Relaxed crystal structures

K5CuO2Te (P4/mmm), relaxed in r2SCAN+rVV10:
{"group": "P4/mmm", "cell": {"a": 5.34, "c": 8.876}, "sites": [["K", "1a", 0, 0, 0], ["K", "4i", 0, 0.5, 0.2673], ["Cu", "1b", 0, 0, 0.5], ["O", "2g", 0, 0, 0.2993], ["Te", "1c", 0.5, 0.5, 0]]}

K2LiCuTe2 (P-6m2), relaxed in r2SCAN+rVV10:
{"group": "P-6m2", "cell": {"a": 4.545, "c": 9.717}, "sites": [["K", "2g", 0, 0, 0.2492], ["Cu", "1c", "1/3", "2/3", 0], ["Te", "1e", "2/3", "1/3", 0], ["Li", "1f", "2/3", "1/3", 0.5], ["Te", "1d", "1/3", "2/3", 0.5]]}

K3CuTe2 (R32), relaxed in r2SCAN:
{"group": "R32", "cell": {"a": 9.124, "c": 10.129}, "sites": [["Cu", "3a", 0, 0, 0], ["Te", "6c", 0, 0, 0.2412], ["K", "9e", 0.263, 0, 0.5]]}

K4CuAlTe4 (I222), relaxed in r2SCAN+rVV10:
{"group": "I222", "cell": {"a": 7.237, "b": 13.963, "c": 6.792}, "sites": [["Cu", "2a", 0, 0, 0], ["Al", "2c", 0, 0, 0.5], ["Te", "8k", 0.1936, 0.107, 0.2572], ["K", "8k", 0.1814, 0.3588, 0.2612]]}

Rb4CuAlTe4 (I222), relaxed in r2SCAN+rVV10:
{"group": "I222", "cell": {"a": 7.485, "b": 14.474, "c": 6.931}, "sites": [["Cu", "2a", 0, 0, 0], ["Al", "2c", 0, 0, 0.5], ["Te", "8k", 0.1848, 0.1025, 0.2572], ["Rb", "8k", 0.1778, 0.3572, 0.2615]]}
